Relaxed structures from a DFT study of an N dangling bond (backed by three Ga) near the interface of Al2SiO5 on GaN(0001)

They can include metastable forms and reference structures, such as a clean host or a free molecule. Learned potentials proposed many of the starting structures, and made any amorphous part.

A periodic cell (Al30Ga75H3N75O76Si15, charge -1), relaxed in r2SCAN:
274
Lattice="11.4785 0 0 -0.4415 11.47 0 0.5053 -0.5656 23.5528" pbc="T T T"
N 3.592 0.919 0.046
N 7.244 8.603 0.05
N 1.002 10.132 0.048
N 0.472 1.663 0.073
N 2.704 3.963 0.093
N 10.289 7.845 0.065
N 9.387 10.869 0.086
N 8.079 5.546 0.159
Ga 8.463 0.73 0.499
Ga 5.394 1.494 0.504
Ga 7.587 3.799 0.519
Ga 4.522 4.519 0.583
Ga 1.421 5.295 0.642
Ga 9.815 5.984 0.593
Ga 6.754 6.774 0.597
Ga 3.648 7.53 0.55
Ga 5.86 9.819 0.569
Ga 2.822 10.552 0.601
Ga 2.25 2.192 0.696
Ga 10.683 3.007 0.657
Ga 0.584 8.321 0.662
Ga 8.941 9.07 0.726
Ga -0.327 11.376 0.723
N 8.478 0.68 2.487
N 5.398 1.439 2.488
N 7.595 3.711 2.538
N 3.616 7.561 2.547
N 5.851 9.881 2.537
N 2.297 2.189 2.624
N 10.694 2.976 2.606
N 4.517 4.495 2.56
N 1.439 5.29 2.595
N 9.858 6.044 2.598
N 6.711 6.823 2.602
N 0.569 8.334 2.599
N 8.953 9.096 2.647
N 2.762 10.615 2.566
N -0.34 11.375 2.644
Ga 8.052 5.522 3.117
Ga 6.721 0.185 3.17
Ga 3.65 0.921 3.199
Ga 8.909 2.465 3.176
Ga 5.843 3.224 3.165
Ga 2.761 3.995 3.197
Ga 11.148 4.768 3.219
Ga 4.955 6.289 3.171
Ga 1.887 7.06 3.237
Ga 10.281 7.809 3.237
Ga 7.159 8.586 3.205
Ga 4.087 9.337 3.18
Ga 1.009 10.112 3.24
Ga 9.354 10.891 3.225
Ga 0.531 1.699 3.252
N 6.725 0.181 5.139
N 8.931 2.457 5.143
N 5.833 3.226 5.134
N 8.053 5.522 5.125
N 4.947 6.287 5.141
N 3.635 0.927 5.163
N 0.544 1.691 5.204
N 2.748 3.985 5.163
N 11.152 4.753 5.174
N 1.872 7.06 5.189
N 10.275 7.832 5.192
N 7.163 8.596 5.168
N 4.076 9.349 5.15
N 0.994 10.119 5.193
N 9.37 10.889 5.177
Ga 11.577 -0.093 5.832
Ga 8.488 0.688 5.795
Ga 5.397 1.454 5.779
Ga 2.316 2.206 5.812
Ga 10.692 2.974 5.789
Ga 7.604 3.741 5.751
Ga 4.515 4.508 5.772
Ga 1.436 5.268 5.797
Ga 9.815 6.032 5.763
Ga 6.718 6.792 5.751
Ga 3.649 7.564 5.796
Ga 0.56 8.339 5.831
Ga 8.929 9.098 5.797
Ga 5.835 9.864 5.789
Ga 2.761 10.616 5.821
N 5.383 1.459 7.732
N 10.7 2.974 7.745
N 7.603 3.731 7.719
N 4.504 4.509 7.731
N 9.834 6.036 7.72
N 6.707 6.795 7.716
N 3.647 7.562 7.747
N 5.827 9.868 7.748
N 11.569 -0.099 7.803
N 8.5 0.684 7.75
N 2.308 2.201 7.788
N 1.44 5.273 7.75
N 0.572 8.356 7.79
N 8.933 9.093 7.757
N 2.749 10.613 7.792
Ga 6.718 0.195 8.344
Ga 8.053 5.533 8.301
Ga 3.643 0.919 8.413
Ga 0.525 1.694 8.396
Ga 8.936 2.473 8.37
Ga 5.825 3.247 8.357
Ga 2.755 4.003 8.393
Ga 11.153 4.759 8.354
Ga 4.949 6.28 8.396
Ga 1.893 7.056 8.392
Ga 10.276 7.821 8.361
Ga 7.156 8.576 8.357
Ga 4.072 9.325 8.427
Ga 9.35 10.864 8.43
Ga 0.993 10.135 8.476
N 8.073 5.548 10.234
N 6.712 0.227 10.27
N 8.948 2.489 10.337
N 5.814 3.264 10.309
N 11.168 4.753 10.312
N 1.898 7.052 10.328
N 10.308 7.812 10.304
N 7.143 8.568 10.301
N 3.638 0.911 10.389
N 0.502 1.69 10.365
N 2.742 4.003 10.365
N 4.938 6.258 10.36
N 4.071 9.297 10.382
N 9.308 10.854 10.415
N 0.98 10.168 10.497
Ga 7.597 3.794 10.848
Ga 5.404 1.466 10.938
Ga 2.287 2.203 10.888
Ga 9.831 6.039 10.85
Ga 6.716 6.778 10.886
Ga 0.583 8.319 10.948
Ga 5.845 9.883 10.895
Ga 8.438 0.714 10.965
Ga 10.698 3.005 10.977
Ga 4.502 4.507 11.044
Ga 1.434 5.298 10.961
Ga 8.908 9.013 11.009
Ga 11.486 -0.066 11.055
Ga 3.642 7.522 11.116
Ga 2.818 10.587 11.121
H 9.006 8.634 12.486
O 6.002 10.357 12.604
O 7.568 3.838 12.698
O 9.791 5.681 12.7
O 6.833 6.413 12.677
O 8.343 1.095 12.835
O 5.452 1.821 12.798
O 2.229 2.099 12.751
O 0.96 8.176 12.761
O 11.083 0.376 12.909
O 11.095 3.16 12.888
O 4.16 4.167 12.915
O 1.185 5.454 12.864
O 3.567 7.08 12.897
O 3.305 10.418 12.888
Al 7.106 2.271 13.413
Al 0.612 1.782 13.518
Al 11.137 4.836 13.488
Al 8.186 5.44 13.498
Al 3.863 2.243 13.605
Al 2.147 6.663 13.793
Al 9.499 0.191 13.888
O 8.131 10.102 14
Si 6.444 10.089 14.092
Si 0.547 8.824 14.187
Al 6.347 7.051 14.284
Si 4.273 4.769 14.448
O 1.328 10.21 14.438
Si 2.871 10.792 14.38
O 10.487 8.898 14.465
O 3.457 0.891 14.634
O 8.123 7.049 14.613
O 5.934 8.659 14.62
O 5.557 5.604 14.846
Al 8.829 8.646 14.844
O 8.739 4.493 14.874
O 7.097 2.42 15.082
O 4.08 3.256 15.135
O 2.947 5.522 15.097
O 1.145 7.544 15.087
O 6.466 -0.269 15.154
O 0.783 1.725 15.191
O 11.19 5.245 15.263
O 9.716 0.76 15.468
O 3.549 10.279 15.844
Si 9.754 4.758 16.024
Al 0.09 6.756 16.447
O 8.625 9.266 16.407
Al 1.057 0.823 16.576
Si 6.662 2.451 16.581
Al 5.616 -0.357 16.654
O 5.292 1.534 16.831
Al 3.612 2.42 16.759
O 10.097 3.355 16.818
O 1.78 3.52 16.95
O 0.759 10.578 16.872
Al 9.482 1.385 17.014
Al 2.786 5.064 16.971
O 9.697 6.115 16.953
O 6.602 3.904 17.226
O 2.683 0.985 17.299
O 1.464 6.194 17.421
O 11.151 8.158 17.405
Al 2.657 10.645 17.396
O 7.759 1.604 17.518
Al 11.711 3.249 17.669
O 3.891 6.626 17.666
O 6.716 6.798 17.706
O 6.53 10.151 17.749
O 4.005 3.901 17.753
Si 8.144 9.719 17.825
O 11.31 1.4 17.876
Si 0.386 9.432 17.978
O 9.365 -0.265 18.23
Al 8.428 6.741 18.234
O 2.022 9.066 18.199
O 4.212 10.82 18.215
Si 5.325 6.91 18.501
Al 2.422 7.337 18.451
Al 5.56 4.087 18.611
O 8.442 8.458 18.805
O 11.298 4.143 19.088
O 4.971 8.317 19.244
Al 5.446 10.072 19.219
O 11.238 10.211 19.209
Al 10.742 0.167 19.261
O 8.816 5.316 19.27
Al 7.535 1.733 19.392
O 9.156 2.557 19.409
O 5.377 5.606 19.527
O 6.159 2.778 19.618
Si 9.766 4.097 19.648
O 7.106 0.071 19.967
O 2.082 6.955 20.049
O 10.673 0.91 20.907
O 5.354 10.019 21.08
O 1.733 -0.372 21.309
O 7.666 1.988 21.328
O 1.416 2.563 21.316
O 10.172 3.794 21.256
O 2.348 4.713 21.315
O 9.417 7.333 21.267
O 6.353 7.499 21.346
O 8.044 9.836 21.343
O 4.588 2.504 21.424
O 2.939 9.062 21.36
Si 6.207 2.898 21.53
O 6.589 4.444 21.467
Al 5.661 5.882 21.535
O 0.319 6.025 21.483
Si 2.412 6.344 21.501
O 4.047 6.689 21.508
Al 4.61 8.44 21.55
O 0.256 8.637 21.451
Si 6.765 10.788 21.482
Al 9.433 2.164 21.563
Al 0.47 4.226 21.615
Al 7.942 8.115 21.71
Al 0.821 0.991 21.77
Al 3.058 3.182 21.8
Si 1.527 9.593 21.825
Si 10.883 7.312 21.866
H 4.052 0.365 22.578
H 9.896 10.221 22.62
N 7.184 -0.346 23.254
N 9.472 1.928 23.439
N 6.314 2.68 23.42
N 2.323 6.519 23.382
N 11.7 4.168 23.532
N 5.48 5.721 23.543
N 4.634 8.737 23.507

A periodic cell (Al30Ga75H3N75O76Si15, net moment 1 μB), relaxed in r2SCAN:
274
Lattice="11.4785 0 0 -0.4415 11.47 0 0.5053 -0.5656 23.5528" pbc="T T T"
N 3.585 0.921 0.029
N 7.238 8.607 0.036
N 0.997 10.135 0.037
N 0.467 1.663 0.059
N 2.698 3.961 0.083
N 10.285 7.846 0.056
N 9.383 10.867 0.075
N 8.069 5.539 0.254
Ga 8.46 0.719 0.497
Ga 5.38 1.487 0.499
Ga 7.563 3.707 0.541
Ga 3.635 7.535 0.536
Ga 10.684 3.004 0.645
Ga 4.508 4.515 0.582
Ga 1.422 5.294 0.627
Ga 9.899 6.005 0.595
Ga 6.681 6.837 0.611
Ga 5.848 9.833 0.559
Ga 2.819 10.552 0.59
Ga 2.243 2.191 0.688
Ga 0.588 8.331 0.652
Ga 8.937 9.076 0.719
Ga -0.33 11.378 0.716
N 8.473 0.683 2.48
N 5.395 1.441 2.479
N 7.596 3.728 2.522
N 3.616 7.559 2.533
N 5.848 9.878 2.527
N 2.293 2.189 2.613
N 10.691 2.977 2.592
N 4.51 4.496 2.553
N 1.429 5.292 2.58
N 9.834 6.038 2.568
N 6.718 6.812 2.582
N 0.564 8.331 2.586
N 8.948 9.096 2.636
N 2.759 10.614 2.553
N -0.344 11.375 2.633
Ga 6.716 0.184 3.169
Ga 3.644 0.921 3.196
Ga 0.53 1.697 3.249
Ga 8.913 2.461 3.175
Ga 5.829 3.224 3.164
Ga 2.751 3.994 3.195
Ga 11.146 4.762 3.214
Ga 8.046 5.522 3.169
Ga 4.943 6.286 3.171
Ga 1.885 7.059 3.232
Ga 10.277 7.816 3.23
Ga 7.157 8.593 3.204
Ga 4.081 9.337 3.176
Ga 1.006 10.112 3.235
Ga 9.352 10.894 3.224
N 6.722 0.18 5.131
N 8.926 2.46 5.132
N 5.834 3.227 5.124
N 8.05 5.522 5.133
N 4.948 6.287 5.131
N 4.074 9.348 5.141
N 3.632 0.928 5.156
N 0.54 1.692 5.195
N 2.744 3.986 5.154
N 11.146 4.756 5.16
N 1.871 7.059 5.179
N 10.271 7.826 5.177
N 7.159 8.591 5.157
N 0.99 10.118 5.184
N 9.367 10.887 5.17
Ga 11.575 -0.093 5.83
Ga 8.485 0.686 5.794
Ga 5.393 1.452 5.778
Ga 2.313 2.206 5.812
Ga 10.689 2.974 5.788
Ga 7.599 3.735 5.763
Ga 4.512 4.507 5.772
Ga 1.434 5.269 5.796
Ga 9.818 6.033 5.774
Ga 6.711 6.796 5.764
Ga 3.645 7.565 5.796
Ga 0.558 8.339 5.828
Ga 8.927 9.096 5.795
Ga 5.831 9.864 5.788
Ga 2.758 10.615 5.819
N 8.498 0.684 7.744
N 5.382 1.459 7.727
N 10.697 2.974 7.739
N 7.602 3.73 7.719
N 4.503 4.509 7.725
N 1.437 5.272 7.744
N 9.832 6.035 7.719
N 6.705 6.794 7.717
N 3.646 7.56 7.742
N 8.932 9.091 7.749
N 5.827 9.866 7.742
N 11.568 -0.099 7.796
N 2.306 2.2 7.782
N 0.569 8.354 7.782
N 2.749 10.612 7.785
Ga 6.717 0.194 8.344
Ga 8.052 5.531 8.308
Ga 3.642 0.919 8.412
Ga 0.523 1.694 8.396
Ga 8.936 2.471 8.374
Ga 5.823 3.246 8.362
Ga 2.754 4.002 8.394
Ga 11.153 4.757 8.359
Ga 4.945 6.278 8.401
Ga 1.891 7.055 8.392
Ga 10.275 7.82 8.365
Ga 7.155 8.577 8.361
Ga 4.071 9.324 8.427
Ga 9.35 10.864 8.427
Ga 0.992 10.135 8.474
N 8.074 5.546 10.236
N 6.711 0.224 10.267
N 8.948 2.488 10.336
N 5.814 3.263 10.31
N 11.168 4.752 10.312
N 1.898 7.051 10.326
N 10.307 7.81 10.303
N 7.144 8.566 10.301
N 3.639 0.911 10.383
N 0.502 1.69 10.361
N 2.742 4.002 10.364
N 4.939 6.257 10.361
N 4.071 9.295 10.381
N 9.31 10.853 10.409
N 0.98 10.168 10.491
Ga 5.404 1.463 10.938
Ga 2.288 2.201 10.887
Ga 7.598 3.792 10.853
Ga 9.831 6.037 10.857
Ga 6.718 6.776 10.892
Ga 0.582 8.319 10.947
Ga 5.845 9.881 10.896
Ga 8.439 0.711 10.963
Ga 10.698 3.003 10.98
Ga 4.501 4.505 11.049
Ga 1.433 5.297 10.964
Ga 8.909 9.014 11.009
Ga 11.487 -0.067 11.052
Ga 3.641 7.52 11.117
Ga 2.817 10.587 11.119
H 9.015 8.645 12.488
O 6.012 10.349 12.605
O 2.234 2.09 12.75
O 7.572 3.831 12.703
O 9.792 5.676 12.705
O 6.837 6.406 12.68
O 8.348 1.086 12.833
O 5.455 1.816 12.799
O 0.96 8.181 12.757
O 11.089 0.372 12.907
O 11.1 3.157 12.888
O 4.16 4.162 12.921
O 1.186 5.452 12.867
O 3.571 7.075 12.897
O 3.307 10.43 12.886
Al 7.112 2.261 13.411
Al 0.616 1.779 13.518
Al 11.139 4.833 13.494
Al 8.19 5.43 13.509
Al 3.866 2.239 13.604
Al 2.154 6.656 13.796
Al 9.506 0.185 13.886
O 8.14 10.095 14.012
Si 6.452 10.083 14.094
Si 0.553 8.823 14.185
Al 6.35 7.046 14.284
O 1.333 10.209 14.445
Si 2.874 10.794 14.381
Si 4.278 4.765 14.454
O 10.494 8.886 14.476
O 3.465 0.893 14.647
O 8.126 7.038 14.619
O 5.94 8.655 14.625
Al 8.835 8.636 14.85
O 8.755 4.481 14.884
O 5.56 5.601 14.851
O 7.118 2.406 15.082
O 4.091 3.25 15.14
O 2.948 5.511 15.107
O 1.159 7.544 15.084
O 6.475 -0.274 15.155
O 0.793 1.736 15.192
O 11.193 5.252 15.269
O 9.728 0.764 15.464
O 3.554 10.278 15.845
Si 9.763 4.763 16.037
Al 0.096 6.765 16.436
O 8.626 9.241 16.42
Al 5.617 -0.372 16.648
Al 1.073 0.853 16.586
Si 6.684 2.448 16.578
O 5.319 1.526 16.843
Al 3.651 2.403 16.753
O 10.104 3.381 16.873
O 0.764 10.602 16.884
Al 9.5 1.377 17.011
O 1.755 3.529 16.992
Al 2.772 5.051 16.975
O 9.697 6.123 16.961
O 6.611 3.902 17.219
O 2.701 0.995 17.307
O 1.46 6.196 17.424
O 11.156 8.168 17.393
Al 2.658 10.649 17.393
O 7.786 1.62 17.53
Al 11.704 3.262 17.736
O 4.011 3.893 17.748
O 3.891 6.618 17.696
O 6.708 6.795 17.727
Si 8.145 9.713 17.831
O 6.531 10.141 17.752
O 11.308 1.405 17.894
Si 0.39 9.439 17.971
O 9.367 -0.27 18.232
Al 8.428 6.748 18.228
O 2.024 9.068 18.193
O 4.213 10.816 18.215
Al 2.413 7.338 18.45
Si 5.321 6.908 18.523
Al 5.566 4.09 18.595
O 8.437 8.458 18.826
O 11.306 4.118 19.199
Al 5.445 10.074 19.217
O 11.24 10.201 19.213
Al 10.747 0.156 19.259
O 8.812 5.325 19.275
O 4.967 8.314 19.277
Al 7.538 1.729 19.388
O 9.154 2.559 19.468
O 6.202 2.824 19.639
O 5.391 5.592 19.55
Si 9.74 4.109 19.692
O 7.092 0.076 19.956
O 2.07 6.965 20.052
O 10.677 0.906 20.907
O 5.352 10.028 21.083
O 1.746 -0.37 21.299
O 7.654 1.956 21.35
O 1.416 2.564 21.3
O 10.106 3.825 21.316
O 2.331 4.723 21.3
O 9.397 7.316 21.285
O 6.357 7.496 21.342
O 8.043 9.859 21.342
O 4.609 2.603 21.413
O 0.24 8.648 21.448
O 2.934 9.048 21.358
Al 9.427 2.15 21.539
Si 6.239 2.93 21.518
O 6.703 4.471 21.517
Al 5.679 5.871 21.504
O 0.286 6.024 21.467
Si 2.425 6.35 21.492
O 4.057 6.677 21.499
Al 4.612 8.435 21.522
Si 6.757 10.806 21.477
Al 0.457 4.23 21.552
Al 7.935 8.138 21.686
Al 0.828 0.99 21.757
Al 3.05 3.201 21.788
Si 10.877 7.316 21.849
Si 1.524 9.593 21.812
H 4.042 0.357 22.561
H 9.892 10.225 22.608
N 7.178 -0.344 23.255
N 9.466 1.926 23.432
N 6.307 2.683 23.421
N 2.316 6.52 23.367
N 11.7 4.164 23.504
N 5.469 5.715 23.528
N 4.631 8.736 23.492

A periodic cell (Al30Ga75H3N75O76Si15, charge +1), relaxed in r2SCAN:
274
Lattice="11.4785 0 0 -0.4415 11.47 0 0.5053 -0.5656 23.5528" pbc="T T T"
N 3.586 0.921 0.027
N 4.968 6.281 0.007
N 7.242 8.605 0.032
N 0.998 10.134 0.037
N 0.467 1.664 0.058
N 2.697 3.96 0.083
N 10.286 7.842 0.056
N 9.385 10.871 0.071
N 8.064 5.539 0.263
Ga 8.461 0.723 0.494
Ga 5.381 1.485 0.497
Ga 7.569 3.726 0.539
Ga 3.628 7.541 0.534
Ga 10.685 3.005 0.641
Ga 4.5 4.507 0.587
Ga 1.418 5.293 0.626
Ga 9.879 5.998 0.579
Ga 6.706 6.829 0.592
Ga 5.851 9.834 0.554
Ga 2.818 10.554 0.588
Ga 2.242 2.188 0.686
Ga 0.588 8.331 0.653
Ga 8.942 9.08 0.711
Ga -0.328 11.378 0.714
N 8.473 0.682 2.477
N 5.394 1.441 2.477
N 7.594 3.727 2.537
N 3.615 7.559 2.534
N 5.848 9.879 2.522
N 2.293 2.188 2.611
N 10.691 2.976 2.59
N 4.506 4.495 2.558
N 1.428 5.291 2.579
N 9.831 6.037 2.574
N 6.716 6.808 2.59
N 0.563 8.331 2.586
N 8.948 9.097 2.63
N 2.759 10.614 2.551
N -0.343 11.374 2.631
Ga 6.717 0.186 3.165
Ga 3.642 0.919 3.195
Ga 0.53 1.695 3.248
Ga 8.918 2.455 3.174
Ga 5.824 3.219 3.165
Ga 2.743 3.99 3.196
Ga 11.149 4.758 3.21
Ga 8.05 5.517 3.169
Ga 4.932 6.285 3.171
Ga 1.88 7.058 3.231
Ga 10.277 7.821 3.225
Ga 7.159 8.605 3.196
Ga 4.081 9.34 3.175
Ga 1.006 10.113 3.234
Ga 9.354 10.896 3.22
N 6.721 0.179 5.128
N 8.924 2.46 5.13
N 5.833 3.228 5.123
N 8.048 5.524 5.135
N 4.95 6.288 5.13
N 4.072 9.348 5.139
N 3.631 0.928 5.153
N 0.539 1.692 5.193
N 2.743 3.986 5.153
N 11.143 4.758 5.158
N 1.871 7.059 5.176
N 10.269 7.825 5.173
N 7.157 8.588 5.15
N 0.989 10.118 5.181
N 9.366 10.886 5.166
Ga 11.575 -0.093 5.829
Ga 8.483 0.684 5.792
Ga 5.391 1.447 5.778
Ga 2.312 2.204 5.813
Ga 10.689 2.973 5.788
Ga 7.599 3.733 5.765
Ga 4.509 4.505 5.773
Ga 1.434 5.269 5.796
Ga 9.819 6.035 5.776
Ga 6.71 6.797 5.769
Ga 3.642 7.568 5.796
Ga 0.559 8.34 5.826
Ga 8.927 9.097 5.791
Ga 5.828 9.865 5.785
Ga 2.756 10.616 5.82
N 8.497 0.684 7.74
N 5.382 1.459 7.723
N 10.696 2.974 7.736
N 7.601 3.731 7.717
N 4.503 4.509 7.723
N 1.435 5.271 7.741
N 9.831 6.035 7.719
N 6.704 6.795 7.718
N 3.645 7.559 7.74
N 8.93 9.089 7.745
N 5.827 9.864 7.739
N 11.568 -0.1 7.792
N 2.306 2.2 7.78
N 0.567 8.353 7.779
N 2.749 10.611 7.783
Ga 6.717 0.194 8.344
Ga 8.051 5.53 8.312
Ga 3.641 0.918 8.412
Ga 0.523 1.693 8.396
Ga 8.936 2.471 8.376
Ga 5.822 3.244 8.364
Ga 2.751 4 8.396
Ga 11.152 4.755 8.362
Ga 4.943 6.277 8.404
Ga 1.889 7.053 8.393
Ga 10.274 7.821 8.365
Ga 7.154 8.578 8.361
Ga 4.069 9.324 8.428
Ga 9.351 10.866 8.422
Ga 0.991 10.135 8.475
N 8.073 5.544 10.236
N 6.71 0.222 10.265
N 8.947 2.487 10.334
N 5.813 3.262 10.309
N 11.167 4.751 10.31
N 1.896 7.05 10.324
N 10.305 7.809 10.305
N 7.144 8.565 10.302
N 3.639 0.91 10.381
N 0.502 1.689 10.358
N 2.741 4.001 10.363
N 4.938 6.255 10.36
N 4.069 9.294 10.38
N 9.309 10.852 10.401
N 0.979 10.166 10.488
Ga 5.403 1.462 10.94
Ga 2.287 2.2 10.889
Ga 7.597 3.79 10.857
Ga 9.83 6.033 10.861
Ga 6.717 6.772 10.895
Ga 0.584 8.318 10.95
Ga 5.841 9.88 10.899
Ga 8.438 0.709 10.963
Ga 10.698 3.001 10.983
Ga 1.433 5.296 10.967
Ga 8.909 9.018 11
Ga 11.488 -0.068 11.052
Ga 4.5 4.503 11.052
Ga 3.639 7.518 11.119
Ga 2.815 10.587 11.121
H 9.02 8.66 12.485
O 6.015 10.346 12.606
O 2.235 2.083 12.749
O 7.573 3.827 12.704
O 9.791 5.672 12.705
O 6.839 6.404 12.68
O 8.349 1.078 12.831
O 5.457 1.812 12.798
O 0.962 8.182 12.757
O 11.089 0.368 12.904
O 11.101 3.154 12.886
O 4.16 4.157 12.919
O 1.183 5.452 12.866
O 3.57 7.069 12.895
O 3.308 10.432 12.887
Al 7.114 2.256 13.411
Al 0.616 1.775 13.519
Al 11.138 4.829 13.497
Al 8.19 5.426 13.513
Al 3.867 2.236 13.605
Al 2.153 6.653 13.797
Al 9.507 0.178 13.885
O 8.141 10.084 14.014
Si 6.451 10.076 14.098
Si 0.553 8.822 14.186
Al 6.349 7.042 14.285
O 1.334 10.207 14.447
Si 2.874 10.793 14.383
Si 4.278 4.761 14.453
O 10.492 8.883 14.473
O 8.125 7.033 14.621
O 5.934 8.65 14.626
O 3.466 0.892 14.651
O 8.758 4.475 14.886
O 5.561 5.596 14.851
Al 8.837 8.627 14.86
O 7.125 2.396 15.083
O 4.093 3.247 15.139
O 2.947 5.506 15.105
O 1.158 7.542 15.084
O 6.479 -0.279 15.158
O 0.788 1.733 15.192
O 11.194 5.25 15.272
O 9.726 0.753 15.465
O 3.556 10.277 15.847
Si 9.764 4.76 16.04
Al 0.098 6.764 16.435
O 8.624 9.228 16.432
Al 5.615 -0.376 16.648
Al 1.074 0.855 16.588
Si 6.689 2.444 16.576
Al 3.656 2.397 16.749
O 5.325 1.524 16.848
O 10.102 3.381 16.883
O 0.762 10.604 16.887
Al 9.502 1.372 17.009
O 1.748 3.525 16.995
Al 2.764 5.042 16.966
O 9.697 6.121 16.963
O 6.614 3.9 17.216
O 2.702 0.994 17.309
O 1.461 6.194 17.425
O 11.156 8.166 17.394
Al 2.656 10.649 17.394
O 7.791 1.625 17.539
Al 11.702 3.262 17.745
O 4.008 3.892 17.745
O 3.896 6.623 17.685
O 6.711 6.798 17.718
Si 8.144 9.711 17.84
O 6.531 10.141 17.76
O 11.305 1.405 17.899
Si 0.389 9.438 17.972
O 9.366 -0.273 18.236
Al 8.432 6.752 18.221
O 2.024 9.067 18.194
O 4.211 10.814 18.217
Al 2.417 7.339 18.439
Si 5.322 6.919 18.504
Al 5.563 4.093 18.58
O 8.432 8.455 18.84
O 11.308 4.122 19.212
Al 5.442 10.075 19.218
O 11.24 10.197 19.218
Al 10.748 0.152 19.261
O 8.805 5.329 19.28
O 4.97 8.311 19.284
Al 7.538 1.738 19.389
O 9.151 2.566 19.488
O 5.396 5.599 19.541
O 6.208 2.849 19.653
Si 9.739 4.118 19.697
O 7.092 0.088 19.965
O 2.101 6.964 20.048
O 10.674 0.907 20.91
O 5.356 10.026 21.084
O 1.749 -0.367 21.301
O 1.415 2.562 21.3
O 10.107 3.84 21.322
O 2.341 4.715 21.298
O 9.409 7.304 21.283
O 6.362 7.497 21.341
O 8.046 9.859 21.343
O 7.649 1.968 21.361
O 4.608 2.574 21.422
Al 5.671 5.885 21.434
O 0.243 8.649 21.447
O 2.935 9.047 21.36
Al 9.427 2.16 21.536
Si 6.23 2.916 21.523
Al 0.462 4.226 21.54
O 6.67 4.475 21.532
O 0.327 6.035 21.473
Si 2.408 6.343 21.496
O 4.056 6.669 21.52
Al 4.609 8.44 21.523
Si 6.76 10.806 21.477
Al 7.947 8.136 21.671
Al 0.825 0.989 21.755
Al 3.05 3.19 21.787
Si 1.526 9.596 21.812
Si 10.889 7.317 21.851
H 4.042 0.358 22.559
H 9.894 10.23 22.604
N 7.181 -0.344 23.255
N 9.464 1.933 23.434
N 6.308 2.69 23.432
N 2.318 6.518 23.373
N 11.699 4.166 23.502
N 4.632 8.736 23.493
